Relaxed structures: In0.9375Al0.0625As0.875Sb0.125/In0.625Al0.375As0.6875Sb0.3125 on GaSb(001)

Each layer is strained to the substrate's lattice, and an alloy is one quasirandom cell.

A superlattice of the two layers (Al10As40In38Sb8), relaxed in r2SCAN:
96
Lattice="8.6394 0 0 0 8.6394 0 0 0 36.4221" pbc="T T T"
In 4.304 0.003 0.668
In 4.316 4.303 0.699
In 0.015 0.077 0.794
In 0.007 4.227 0.9
As 6.446 0.012 2.222
As 2.194 0.012 2.277
As 2.223 4.301 2.342
As 6.42 4.301 2.327
In 6.433 2.108 3.809
In 2.195 6.502 3.83
In 6.444 6.525 3.787
In 2.208 2.132 3.853
As 8.621 2.137 5.294
As 8.62 6.502 5.291
As 4.34 2.032 5.407
As 4.339 6.601 5.407
In 4.397 4.305 6.771
In 8.545 4.321 6.779
Al 4.33 0.014 6.851
In 8.638 0 6.862
As 2.282 0.033 8.282
As 6.366 0.021 8.284
Sb 2.161 4.309 8.398
As 6.46 4.299 8.386
In 6.374 6.511 9.83
In 6.453 2.127 9.919
In 2.285 6.617 9.923
In 2.183 2.046 10.011
As 4.343 2.136 11.532
As 8.615 2.106 11.48
As 4.355 6.508 11.532
Sb 8.623 6.534 11.466
In 0 4.238 13.036
In 4.323 4.32 13.04
In 4.348 0.006 13.097
In 8.611 0.083 13.163
As 2.173 0.017 14.626
As 2.148 4.315 14.565
As 6.494 4.316 14.578
As 6.464 0.019 14.683
In 2.146 2.188 16.131
In 2.134 6.466 16.122
In 6.504 6.457 16.149
In 6.494 2.2 16.161
As 4.309 2.271 17.626
As 4.309 6.389 17.637
As 0.01 2.167 17.719
As 0.009 6.489 17.732
Al 0.009 0.017 19.045
In 4.301 0.025 19.037
Al 0.004 4.32 19.016
Al 4.312 4.313 18.993
As 2.171 4.306 20.304
As 6.465 4.306 20.285
As 6.577 0.038 20.412
As 2.053 0.038 20.471
In 6.442 6.455 21.827
In 6.489 2.212 21.934
In 2.197 6.432 21.875
In 2.136 2.238 21.981
As 4.341 6.459 23.405
As 4.335 2.19 23.484
As 8.607 2.312 23.537
Sb 8.616 6.375 23.543
In 4.327 8.609 24.941
In 8.637 0.12 24.993
In 4.408 4.358 25.038
Al 8.528 4.23 25.087
Sb 2.055 4.366 26.598
As 6.587 4.371 26.609
Sb 2.163 8.583 26.711
Sb 6.481 8.575 26.711
Al 6.63 6.337 28.14
In 6.512 2.272 28.248
Al 2.005 6.434 28.241
In 2.141 2.196 28.339
Sb 4.34 6.336 29.564
As 8.611 6.441 29.707
As 4.349 2.283 29.757
As 8.62 2.161 29.869
In 4.348 0.04 31.117
Al 8.635 4.321 31.131
Al 8.618 8.607 31.115
Al 4.326 4.241 31.196
As 2.152 4.292 32.445
As 2.062 0.002 32.492
As 6.586 0.001 32.544
As 6.489 4.293 32.464
In 6.422 6.445 34.004
In 2.219 6.452 33.974
In 2.115 2.166 34.051
In 6.524 2.173 34.078
As 4.31 2.159 35.549
Sb 0.011 6.435 35.649
As 4.31 6.466 35.573
As 0.009 2.186 35.658
